Relaxed surfaces of ZrSi (Pnma)

Miller indices refer to the conventional cell with roughly a = 14.1 Å, b = 3.8 Å, c = 5.3 Å. A slab's termination, or an adsorbate's site, needn't be the most stable one. Unless it was free, the lattice is the bulk crystal's, which may come from another functional.

A (410) slab (32 Si and 32 Zr atoms), relaxed in r2SCAN:
64
Lattice="5.3167 0 0 0 20.636 0 0 0 23.5874" pbc="T T F"
Si 2.741 0.716 7.424
Si 3.883 5.877 7.437
Si 5.235 11.034 7.424
Si 4.092 16.195 7.437
Zr 2.631 3.388 7.782
Zr 3.997 8.556 7.791
Zr 0.027 13.706 7.782
Zr 3.978 18.874 7.791
Si 1.38 9.224 8.135
Si 1.278 19.542 8.135
Si 0.014 4.067 8.15
Si 2.644 14.385 8.15
Zr 5.31 1.332 8.271
Zr 1.315 6.482 8.278
Zr 2.666 11.65 8.271
Zr 1.344 16.8 8.278
Si 3.964 3.09 10.085
Si 5.301 8.249 10.09
Si 4.011 13.408 10.085
Si 2.674 18.567 10.09
Zr 2.639 0.661 10.219
Zr 3.977 5.819 10.248
Zr 0.019 10.979 10.219
Zr 3.998 16.137 10.248
Zr 1.352 3.739 10.742
Zr 2.669 8.895 10.746
Zr 1.306 14.057 10.742
Zr 5.306 19.213 10.746
Si 0.063 1.314 10.958
Si 1.406 6.471 10.962
Si 2.595 11.632 10.958
Si 1.253 16.789 10.962
Si 3.911 0.332 12.625
Si 5.253 5.489 12.63
Si 4.064 10.65 12.625
Si 2.722 15.807 12.63
Zr 3.964 3.065 12.845
Zr 0.011 8.226 12.841
Zr 4.011 13.383 12.845
Zr 2.648 18.544 12.841
Zr 1.339 0.984 13.34
Zr 1.319 11.302 13.34
Zr 2.678 6.143 13.368
Zr 5.298 16.461 13.368
Si 1.352 3.713 13.502
Si 2.643 8.873 13.497
Si 1.306 14.031 13.502
Si 0.016 19.191 13.497
Zr 4.002 0.321 15.309
Zr 0.007 5.472 15.316
Zr 3.973 10.639 15.309
Zr 2.651 15.79 15.316
Si 5.303 2.736 15.437
Si 2.672 13.054 15.437
Si 4.039 7.898 15.452
Si 3.936 18.216 15.452
Zr 2.685 3.415 15.805
Zr 1.339 8.566 15.796
Zr 5.29 13.733 15.805
Zr 1.32 18.884 15.796
Si 1.434 0.927 16.15
Si 2.576 6.087 16.164
Si 1.225 11.245 16.15
Si 0.082 16.406 16.164

A (310) slab (32 Si and 32 Zr atoms), relaxed in r2SCAN:
64
Lattice="5.3167 0 0 0 18.0538 0 0 0 27.1278" pbc="T T F"
Si 3.935 3.68 7.464
Zr 2.606 1.31 8.144
Zr 1.288 4.338 8.172
Si 2.729 16.668 8.169
Si 5.305 1.989 8.398
Si 4.098 11.573 8.896
Zr 3.975 14.267 8.875
Zr 5.306 17.378 8.923
Si 1.274 14.972 9.12
Si 0.004 6.47 9.562
Zr 0.033 9.177 9.597
Zr 1.343 12.291 9.649
Si 2.649 9.887 9.864
Zr 3.97 4.074 10.194
Zr 2.694 7.194 10.345
Si 3.95 1.343 10.457
Si 1.383 4.838 10.782
Zr 1.325 2.093 11.017
Zr 2.628 17.014 10.952
Si 2.669 14.297 11.189
Si 0.048 17.766 11.573
Zr 3.993 11.924 11.686
Zr 5.293 15.029 11.766
Si 4.022 9.207 11.915
Si 1.249 12.665 12.308
Zr 0.014 6.821 12.383
Zr 1.311 9.938 12.483
Si 5.257 4.092 12.624
Si 2.6 7.579 13.027
Zr 3.962 1.717 13.173
Zr 2.661 4.846 13.221
Si 3.927 17.034 13.392
Si 1.39 2.473 13.736
Zr 2.655 14.66 13.907
Zr 1.354 17.789 13.955
Si 2.717 11.927 14.101
Si 0.059 15.414 14.504
Zr 4.006 9.568 14.645
Zr 5.303 12.685 14.745
Si 4.068 6.841 14.82
Si 1.294 10.299 15.213
Zr 0.024 4.477 15.362
Zr 1.324 7.582 15.442
Si 5.268 1.74 15.554
Si 2.647 5.209 15.939
Zr 3.992 17.413 16.11
Zr 2.689 2.492 16.176
Si 3.934 14.668 16.346
Si 1.367 0.109 16.671
Zr 2.623 12.312 16.782
Zr 1.347 15.432 16.934
Si 2.667 9.62 17.263
Zr 3.974 7.215 17.479
Zr 5.284 10.329 17.531
Si 5.313 13.036 17.566
Si 4.043 4.534 18.008
Zr 0.01 2.128 18.205
Si 1.219 7.934 18.231
Zr 1.342 5.239 18.253
Si 0.012 17.518 18.73
Zr 2.711 0.142 18.984
Si 2.588 2.838 18.959
Zr 4.028 15.168 18.956
Si 1.381 15.826 19.664

A (001) slab (16 Si and 16 Zr atoms), relaxed in r2SCAN:
32
Lattice="3.7779 0 0 0 14.0531 0 0 0 25.6561" pbc="T T F"
Si 2.833 8.999 7.604
Zr 0.944 10.823 7.67
Si 2.833 12.561 8.595
Zr 0.944 7.495 8.833
Si 2.833 5.572 8.936
Zr 0.944 0.397 9.001
Si 2.833 2.054 9.998
Zr 0.944 4.082 10.117
Zr 2.833 10.045 10.206
Si 0.944 11.982 10.267
Si 0.944 8.488 11.438
Zr 2.833 6.532 11.512
Zr 2.833 13.541 11.466
Si 0.944 1.476 11.56
Si 0.944 4.991 12.733
Zr 2.833 3.014 12.77
Si 2.833 9.062 12.924
Zr 0.944 11.039 12.886
Zr 0.944 7.521 14.144
Si 2.833 12.577 14.097
Zr 0.944 0.512 14.191
Si 2.833 5.565 14.218
Si 2.833 2.071 15.389
Zr 0.944 4.009 15.45
Zr 2.833 9.971 15.539
Si 0.944 11.999 15.658
Si 0.944 8.481 16.72
Zr 2.833 13.657 16.655
Zr 2.833 6.558 16.823
Si 0.944 1.492 17.061
Zr 2.833 3.23 17.986
Si 0.944 5.054 18.052

A (010) slab (24 Si and 24 Zr atoms), relaxed in r2SCAN:
48
Lattice="5.3167 0 0 0 14.0531 0 0 0 24.4447" pbc="T T F"
Si 5.151 5.042 7.447
Si 2.825 12.069 7.447
Si 1.362 1.513 7.451
Si 1.297 8.54 7.451
Zr 3.985 0.537 7.647
Zr 3.99 7.564 7.647
Zr 2.541 4.025 7.663
Zr 0.118 11.052 7.663
Si 2.68 2.041 9.409
Zr 5.25 3.006 9.366
Si 3.874 5.566 9.399
Zr 1.312 6.513 9.358
Si 5.295 9.067 9.409
Zr 2.725 10.033 9.366
Si 4.101 12.593 9.399
Zr 1.347 13.54 9.358
Zr 3.985 0.52 11.285
Si 1.247 1.466 11.277
Zr 2.613 4.025 11.284
Si 0.022 4.992 11.272
Zr 3.99 7.546 11.285
Si 1.411 8.493 11.277
Zr 0.046 11.052 11.284
Si 2.637 12.019 11.272
Si 2.68 2.034 13.173
Zr 5.271 3.002 13.161
Si 3.905 5.56 13.168
Zr 1.327 6.507 13.16
Si 5.295 9.061 13.173
Zr 2.704 10.028 13.161
Si 4.07 12.587 13.168
Zr 1.331 13.533 13.16
Si 1.216 1.46 15.046
Si 0.022 4.986 15.036
Si 1.443 8.487 15.046
Si 2.636 12.012 15.036
Zr 3.97 0.513 15.087
Zr 2.591 4.02 15.078
Zr 4.005 7.54 15.087
Zr 0.067 11.047 15.078
Zr 5.199 3.001 16.782
Zr 1.327 6.489 16.797
Zr 2.776 10.028 16.782
Zr 1.331 13.516 16.797
Si 2.492 1.984 16.998
Si 4.02 5.514 16.993
Si 0.166 9.011 16.998
Si 3.955 12.54 16.993
